Relaxed structures from a DFT study of an O vacancy near the interface of amorphous Al2O3 on amorphous In3GaZn2O8

They can include metastable forms and reference structures, such as a clean host or a free molecule. Learned potentials proposed many of the starting structures, and made any amorphous part.

A periodic cell (Al104Ga20In60O315Zn40, charge +1, net moment 1 μB), relaxed in HSE06:
539
Lattice="11 11 0 -11 11 0 0 0 26.1985" pbc="T T T"
O -3.466 9.455 0.241
O 0.32 10.048 0.202
O 0.329 21.057 0.207
O 7.537 9.455 0.294
In -2.762 3.521 0.403
O 5.416 7.118 0.371
In -2.749 14.509 0.389
O -5.482 7.17 0.605
In 2.549 3.725 0.674
In 2.577 14.745 0.662
Zn -4.071 11.212 0.798
Zn 6.957 11.249 0.828
Zn -7.401 11.326 0.772
Zn 3.61 11.336 0.782
O -1.778 5.168 1.03
O -1.8 16.184 0.99
Ga -5.3 16.265 1.021
Ga -5.267 5.294 1.052
In 3.419 7.444 1.136
O 1.293 7.699 1.132
In -1.63 9.074 1.092
O -4.988 14.222 1.122
In 3.449 18.455 1.093
O 1.293 18.698 1.126
In -1.595 20.091 1.094
O 5.996 14.197 1.15
O 3.84 5.211 1.421
In 0.085 5.991 1.43
O 3.862 16.213 1.418
In 0.084 16.992 1.42
Zn 0.042 2.384 1.628
Zn 0.062 13.383 1.615
O -1.83 2.247 1.712
O -7.734 9.662 1.746
O 3.267 9.655 1.748
O -1.812 13.249 1.702
O -7.698 13.025 1.918
O 3.296 13.028 1.921
Zn -9.668 9.707 1.956
Zn 1.326 9.733 1.953
O 1.03 3.956 2.274
O 1.035 14.958 2.268
O -1.528 7.47 2.405
O -5.139 11.13 2.414
O 5.857 11.134 2.428
O -1.534 18.474 2.393
O -2.142 10.489 2.578
O 8.862 10.5 2.58
O -10.132 11.781 2.585
O 0.866 11.773 2.581
Zn -2.539 5.715 2.742
O -4.493 16.744 2.678
Zn -2.551 16.723 2.712
O -4.478 5.671 2.755
In -5.628 13.123 2.756
In 5.356 13.129 2.786
O -7.103 7.257 3.144
O 3.929 7.255 3.156
Zn 4.131 5.162 3.429
Zn 4.129 16.177 3.428
Zn -2.124 2.7 3.55
Ga -0.681 11.065 3.524
Ga 10.327 11.071 3.524
Ga -8.644 12.526 3.486
Ga 2.347 12.53 3.484
Zn -2.12 13.7 3.537
O 0.586 6.485 3.608
In -6.752 9.421 3.588
O 0.253 9.424 3.637
In 4.254 9.444 3.592
O 0.567 17.482 3.599
O 0.247 20.423 3.632
O -3.833 12.949 3.943
O -1.554 4.485 4.03
O 7.16 12.956 3.959
O -1.574 15.495 4.002
Ga -0.786 7.716 4.115
O -6.238 14.501 4.149
Ga -0.799 18.713 4.109
O -4.867 8.926 4.185
O 6.137 8.931 4.176
In -3.748 10.695 4.157
In 7.258 10.7 4.166
O 4.737 14.51 4.186
In 0.655 4.418 4.317
Zn 2.325 7.084 4.318
O -7.47 11.33 4.289
O 3.529 11.342 4.293
In 0.647 15.419 4.31
Zn 2.306 18.085 4.3
O -0.962 1.472 4.622
In -4.56 6.903 4.593
In 6.427 6.91 4.583
O -0.96 12.475 4.612
O 2.679 5.249 4.836
O 2.662 16.254 4.834
O 1.777 2.57 4.891
O 1.77 13.57 4.887
O -2.452 7.137 4.996
O -2.466 18.138 4.987
O -8.069 8.684 5.231
O 2.941 8.69 5.23
Zn 1.182 9.479 5.395
Zn 1.174 20.472 5.394
O -2.171 10.171 5.582
O 8.827 10.169 5.592
In -4.695 13.879 5.607
In 6.312 13.885 5.626
O -4.132 4.996 5.684
O -4.152 15.998 5.655
O -0.158 8.086 5.893
O -0.168 19.081 5.885
Zn -6.672 11.508 6.047
O -4.651 11.493 5.992
O 6.349 11.485 6
In -2.048 15.975 6.046
In -2.03 4.964 6.07
Zn 4.33 11.505 6.054
In 3.116 14.88 6.228
In 3.091 3.894 6.261
O 0.126 4.854 6.289
O -5.84 6.931 6.258
O 5.156 6.936 6.258
O 0.096 15.852 6.273
Zn 1.161 1.585 6.534
In -1.849 12.047 6.484
In 9.158 12.04 6.498
Zn 1.161 12.588 6.533
O -6.493 13.4 6.599
O 4.518 13.389 6.612
O -2.896 13.949 6.742
O -2.889 2.941 6.757
In -2.111 8.402 6.832
In -2.118 19.401 6.836
O -9.857 10.65 6.873
O 1.158 10.652 6.876
Zn 0.373 6.571 7.079
In -7.115 8.245 7.119
In 3.889 8.25 7.129
Zn 0.365 17.564 7.067
Zn -5.141 5.47 7.312
Zn -5.147 16.466 7.301
O -0.406 2.054 7.488
O -0.409 13.043 7.488
O -1.65 6.405 7.64
O -6.68 10.276 7.593
O 4.319 10.277 7.602
O -1.664 17.405 7.629
O 2.123 2.806 7.773
O 2.123 13.82 7.755
O 1.785 7.758 7.867
O 1.779 18.752 7.86
O -3.82 8.731 7.955
O 7.173 8.733 7.961
In -4.556 10.747 7.999
In 6.445 10.751 8.008
O 4.159 4.71 8.075
O 4.168 15.706 8.075
Ga 0.932 9.465 8.231
Ga 0.928 20.459 8.228
O -2.637 11.55 8.396
O 8.366 11.55 8.411
In -6.99 13.515 8.701
In 4.004 13.526 8.702
O -0.818 9.131 8.789
In -3.225 13.77 8.844
O -0.821 20.121 8.781
O -4.181 4.819 8.918
O -5.043 12.705 8.925
O 5.957 12.709 8.931
In 7.776 13.772 8.857
O -4.189 15.816 8.906
In 0.358 2.993 9.124
In 0.36 13.999 9.112
O -6.621 8.007 9.207
O 4.377 8.011 9.218
Zn -2.375 16.586 9.243
Zn -2.367 5.587 9.254
O -1.573 3.832 9.727
O -1.575 14.832 9.71
Zn 2.251 7.508 9.823
O -9.167 9.628 9.833
O 1.832 9.633 9.839
Zn 2.25 18.506 9.814
In -4.447 8.128 9.851
In 6.551 8.131 9.86
In -7.03 10.075 9.851
In 3.968 10.081 9.856
In 4.791 5.213 10.04
O -7.702 12.03 9.97
O 3.293 12.038 9.967
In 4.792 16.216 10.04
O -4.919 10.153 10.164
O 6.08 10.158 10.173
In -1.737 11.09 10.194
In 9.258 11.095 10.212
O -0.107 1.282 10.329
Ga -0.869 8.058 10.346
O -0.113 12.292 10.328
Ga -0.873 19.054 10.338
O 1.777 3.775 10.404
O -2.514 7.193 10.408
O 1.787 14.774 10.391
O -2.516 18.188 10.403
O 0.501 6.915 10.64
O 0.501 17.913 10.632
Zn -9.45 11.43 10.661
Zn 1.544 11.438 10.657
O -6.414 14.261 10.705
O 4.589 14.264 10.709
Zn -5.057 12.648 10.928
O -3.038 12.679 10.885
Zn 5.94 12.652 10.93
O 7.961 12.687 10.9
O 3.185 17.324 11.047
O 3.183 6.319 11.053
O -5.015 6.51 11.131
O 5.984 6.506 11.131
O -1.177 9.518 11.524
O -1.18 20.512 11.52
Ga -8.043 13.831 11.572
Ga 2.958 13.831 11.571
In 1.388 16.341 11.847
In -1.81 2.986 11.901
In 1.383 5.339 11.86
In -1.804 13.978 11.88
O -7.283 9.529 12.014
O 3.716 9.531 12.015
Zn -3.167 6.426 12.163
Zn -3.163 17.415 12.155
In -6.536 7.479 12.291
In 4.463 7.477 12.29
O -8.9 12.356 12.3
O 2.099 12.357 12.298
O -0.175 15.002 12.429
O -0.182 4.008 12.458
O -3.059 15.552 12.629
O -3.052 4.568 12.654
O -4.794 8.537 12.738
O 6.206 8.537 12.731
O -5.649 12.216 12.695
O 5.347 12.218 12.695
O 2.886 4.151 12.849
Zn -5.49 10.328 12.803
Zn 5.509 10.329 12.798
O 2.888 15.155 12.844
O -0.976 1.416 13.308
Ga -1.094 8.976 13.31
O -0.979 12.417 13.305
Ga -1.093 19.971 13.306
O -2.32 7.595 13.518
O -2.321 18.59 13.51
Ga 0.845 1.459 13.598
Ga 0.84 12.458 13.591
In -8.544 9.446 13.66
In 2.457 9.449 13.661
O 0.61 8.401 13.754
O 0.61 19.398 13.75
O 0.861 5.689 14.016
O 3.397 7.532 14.012
O 0.856 16.69 13.997
O 3.398 18.526 14.012
Al -0.051 4.228 14.183
Ga -5.097 13.033 14.216
Ga 5.902 13.033 14.213
Al -0.057 15.228 14.153
Al -3.503 4.215 14.317
O -5.326 14.877 14.263
O 5.668 14.878 14.27
Al -3.488 15.211 14.303
Zn 3.844 4.468 14.384
Zn 3.838 15.481 14.383
O -3.293 13.414 14.469
O 7.708 13.418 14.465
In -3.888 8.517 14.607
In 7.115 8.516 14.599
O -9.644 10.97 14.56
O 1.36 10.976 14.56
O 0.943 2.893 14.745
O -4.647 10.465 14.691
O 6.348 10.462 14.686
O 0.94 13.9 14.729
O -1.583 9.946 14.832
O 9.415 9.942 14.826
Al 0.735 7.103 14.961
Al 0.733 18.097 14.954
O -1.539 4.477 15.121
O -1.555 15.488 15.06
In -1.855 12.086 15.211
In 9.151 12.088 15.213
O -3.721 5.691 15.393
O -3.723 16.689 15.382
O -7.949 9.379 15.732
O 3.054 9.384 15.734
O 4.045 5.772 15.914
O -0.803 7.268 15.877
Al -7.375 7.632 15.858
Al 3.628 7.633 15.854
O -5.746 12.575 15.942
O 5.252 12.577 15.939
O 4.044 16.774 15.92
O -0.809 18.26 15.869
Al -2.034 5.982 15.988
O -5.386 7.685 15.961
O 5.614 7.681 15.956
Al -2.031 16.964 15.968
O 1.914 6.882 16.223
O 1.908 17.873 16.217
O 3.015 3.531 16.287
Al -1.244 8.976 16.311
Al -9.184 10.534 16.262
Al 1.818 10.541 16.262
Al -4.847 11.069 16.308
Al 6.152 11.07 16.301
O 3.011 14.534 16.282
Al -1.243 19.97 16.305
Al -5.242 5.866 16.416
Al 5.761 5.857 16.405
Al 1.227 2.649 16.504
Al 1.221 13.651 16.482
O -2.93 8.48 16.629
O 8.067 8.489 16.626
O -0.609 2.072 16.689
Al 2.379 5.197 16.701
O -0.611 13.072 16.675
Al 2.377 16.197 16.711
O -3.166 11.41 16.801
O 7.832 11.419 16.79
O 0.284 9.738 16.933
O -8.948 12.148 16.886
O 2.047 12.158 16.886
O 0.281 20.729 16.934
O 0.658 4.325 17.043
Al -6.457 13.874 16.96
Al 4.545 13.883 16.952
O 0.654 15.311 17.056
O -5.267 15.189 17.239
O 5.73 15.197 17.242
Al -1.22 3.61 17.359
O -5.506 9.859 17.41
O 5.493 9.859 17.405
Al -1.215 14.584 17.395
Al -4.47 8.287 17.502
Al 6.525 8.285 17.486
O -2.103 5.197 17.579
O -2.101 16.171 17.556
O -2.952 13.9 17.833
O 8.042 13.917 17.812
O -7.163 7.761 17.873
O 3.842 7.761 17.874
O -4.388 6.426 17.98
O -4.379 17.417 17.971
Al -3.737 4.482 18.121
Al -3.732 15.468 18.111
O -8.419 10.274 18.227
O 2.584 10.284 18.224
Al -6.927 9.416 18.343
Al 4.069 9.417 18.332
Al -3.08 12.246 18.349
Al 7.918 12.264 18.332
O 2.545 5.316 18.453
O -6.803 13.047 18.458
O 4.203 13.056 18.451
O 2.54 16.314 18.463
Al 0.823 9.638 18.667
Al -8.462 12.148 18.71
Al 2.546 12.16 18.705
Al 0.826 20.636 18.671
O 1.43 2.591 18.813
O 1.427 13.579 18.844
Al 2.686 6.976 18.949
Al 2.694 17.975 18.96
Al 1.102 4.387 19.076
Al 1.096 15.38 19.086
O -0.799 3.52 19.166
O 1.316 8.027 19.169
O 6.793 8.564 19.245
O 6.466 11.65 19.157
O -4.534 11.655 19.178
O -0.797 14.505 19.191
O 1.316 19.019 19.17
O -4.194 8.57 19.258
O -0.862 9.111 19.263
O -0.858 20.113 19.274
O -1.669 11.904 19.37
O 9.318 11.918 19.359
Al -0.122 1.88 19.526
O 0.05 5.775 19.471
O 0.036 16.774 19.453
O -10.238 11.225 19.56
O 0.778 11.201 19.591
Al -0.111 12.863 19.563
Al -3.801 6.839 19.701
Al -3.796 17.843 19.68
O -3.523 4.776 19.877
Al -1.575 5.065 19.928
Al -0.35 7.463 19.908
O -3.516 15.758 19.875
Al -1.569 16.06 19.94
Al -0.348 18.461 19.907
O -2.085 6.833 20.025
Al -5.948 12.584 19.971
Al 5.074 12.598 19.957
O -2.09 17.827 20.025
O -6.488 9.402 20.14
O 4.511 9.401 20.141
Al 9.473 10.388 20.249
Al -4.637 10.037 20.288
Al 6.364 10.044 20.255
Al -1.522 10.372 20.262
O -7.666 11.913 20.403
O 3.342 11.932 20.397
O 3.406 6.812 20.552
O 3.416 17.804 20.559
O 1.874 4.333 20.918
O -5.082 6.435 20.888
O 5.916 6.427 20.866
O 1.816 15.335 20.92
O 7.952 10.237 21.037
O -5.177 13.914 20.997
O 5.9 13.877 20.97
O -3.038 10.247 21.065
O 0.429 1.932 21.268
Al -6.196 7.809 21.297
Al 4.81 7.811 21.259
O 0.432 12.896 21.303
Al -4.832 15.686 21.295
Al 6.123 15.678 21.322
O -5.444 11.426 21.386
O 5.557 11.413 21.374
Al -7.233 10.513 21.475
Al 3.805 10.564 21.459
Al -10.072 11.218 21.455
Al 0.954 11.177 21.476
O -1.187 4.661 21.617
O 0.122 7.46 21.626
O 2.121 9.822 21.6
O -8.949 9.854 21.552
O -1.179 15.654 21.622
O 0.124 18.454 21.623
Al 2.919 5.552 21.682
O -0.588 10.388 21.739
O 10.381 10.442 21.737
Al 2.923 16.522 21.656
O -4.866 8.849 21.964
O 6.134 8.826 21.967
Al 1.351 3.125 22.087
Al 1.35 14.111 22.096
O 4.334 15.588 22.225
Al -4.533 12.737 22.303
Al 6.505 12.726 22.293
O 4.356 4.749 22.413
Al 1.664 8.149 22.41
Al 1.669 19.18 22.387
Al 0.058 5.776 22.51
Al 0.086 16.776 22.51
O 3.647 8.122 22.643
O -7.409 8.299 22.581
Al -3.47 9.611 22.647
Al 7.53 9.617 22.625
O -2.877 13.34 22.695
O 8.152 13.333 22.695
O -3.85 4.873 22.838
O 1.819 6.315 22.824
O -3.832 15.908 22.817
O 1.854 17.328 22.806
Al -2.195 4.145 22.985
O -8.263 13.433 23.008
O 2.731 13.408 23.022
Al -2.178 15.144 22.992
O 0.595 4.057 23.332
O -7.041 10.939 23.282
O 3.967 10.903 23.29
O 0.605 15.062 23.337
Al -0.587 9.993 23.434
O -10.014 11.436 23.432
O 0.996 11.399 23.444
Al -0.582 21.023 23.427
O -2.066 8.909 23.467
O 7.024 11.116 23.539
Al -6.899 14.408 23.545
Al 4.114 14.395 23.517
O -2.064 19.93 23.453
O -3.987 11.113 23.57
O -1.252 5.895 23.743
O -5.456 13.4 23.696
O 5.547 13.358 23.688
O -1.247 16.908 23.731
O 0.711 8.801 23.871
Al 2.628 11.845 23.884
Al -8.379 11.866 23.872
O 0.701 19.821 23.856
O -6.043 6.458 24.08
Al -4.506 5.768 24.237
Al -6.907 7.922 24.21
Al -2.504 12.498 24.239
Al -4.495 16.794 24.197
Al 4.121 8.027 24.285
Al -5.615 10.815 24.335
Al 5.416 10.883 24.324
Al 8.539 12.543 24.258
Al -1.817 7.386 24.41
Al -1.797 18.409 24.381
O -1.202 11.326 24.548
O -1.677 3.37 24.61
O 9.807 11.336 24.567
O -1.678 14.377 24.606
O -3.504 7.117 24.839
O -5.661 9.114 24.81
O 5.389 9.153 24.801
O -3.524 18.153 24.785
Al 0.059 3.822 24.97
Al 0.064 14.808 24.97
Al 0.509 11.577 25.349
O -7.03 14.388 25.322
O 3.986 14.383 25.301
O 2.769 19.054 25.346
Al 0.513 0.591 25.357
O 2.782 8.033 25.362
O -8.669 11.602 25.546
O -4.529 15.652 25.516
O -4.45 4.612 25.578
Al 0.95 8.397 25.631
O 2.333 11.576 25.556
O -3.569 12.806 25.638
O 7.441 12.794 25.645
Al -5.343 13.58 25.584
Al 5.667 13.598 25.602
Al 0.968 19.405 25.617
O -0.801 7.772 25.787
Al -4.51 8.213 25.815
Al 6.522 8.243 25.823
O -5.832 11.765 25.824
O 5.174 11.773 25.836
O -0.804 18.789 25.773
O 0.439 2.308 25.864
O 0.436 13.291 25.85
O 0.997 4.921 25.981
O 0.995 15.909 25.982
